Relaxed structures: Na2YTe2F

In Na2YTe2F, every Na atom was replaced by Li, K, Rb or Ag. Each began in the structure of Na2YTe2F, and the atoms and the lattice relaxed within its symmetry.

Li2YTe2F (Cmmm), unstable to distortion according to a learned potential, relaxed in PBE (SIESTA):
{"group": "Cmmm", "cell": {"a": 8.03, "b": 9.306, "c": 4.381}, "sites": [["F", "2c", 0, 0.5, 0.5], ["Li", "4j", 0, 0.205, 0.5], ["Te", "4e", 0.25, 0.25, 0], ["Y", "2b", 0, 0.5, 0]]}

K2YTe2F (Cmmm), unstable to distortion according to a learned potential, relaxed in PBE (SIESTA):
{"group": "Cmmm", "cell": {"a": 8.726, "b": 9.158, "c": 4.799}, "sites": [["F", "2c", 0, 0.5, 0.5], ["K", "4j", 0, 0.1732, 0.5], ["Te", "4e", 0.25, 0.25, 0], ["Y", "2b", 0, 0.5, 0]]}

Rb2YTe2F (Cmmm), unstable to distortion according to a learned potential, relaxed in PBE (SIESTA):
{"group": "Cmmm", "cell": {"a": 8.836, "b": 9.199, "c": 5.057}, "sites": [["F", "2c", 0, 0.5, 0.5], ["Rb", "4j", 0, 0.1763, 0.5], ["Te", "4e", 0.25, 0.25, 0], ["Y", "2b", 0, 0.5, 0]]}

Ag2YTe2F (Cmmm), unstable to distortion according to a learned potential, relaxed in PBE (SIESTA):
{"group": "Cmmm", "cell": {"a": 8.082, "b": 9.18, "c": 4.304}, "sites": [["Ag", "4j", 0, 0.1645, 0.5], ["F", "2c", 0, 0.5, 0.5], ["Te", "4e", 0.25, 0.25, 0], ["Y", "2b", 0, 0.5, 0]]}

Ag2YTe2F (Cmmm), held on the lattice of Na2YTe2F, relaxed in PBEsol (VASP):
{"group": "Cmmm", "cell": {"a": 8.284, "b": 9.047, "c": 4.459}, "sites": [["Ag", "4j", 0, 0.1882, 0.5], ["F", "2c", 0, 0.5, 0.5], ["Te", "4e", 0.25, 0.25, 0], ["Y", "2b", 0, 0.5, 0]]}

Ag2YTe2F (Cmmm), held on the lattice of Na2YTe2F, relaxed in PBE (SIESTA):
{"group": "Cmmm", "cell": {"a": 8.378, "b": 9.184, "c": 4.525}, "sites": [["Ag", "4j", 0, 0.1785, 0.5], ["F", "2c", 0, 0.5, 0.5], ["Te", "4e", 0.25, 0.25, 0], ["Y", "2b", 0, 0.5, 0]]}
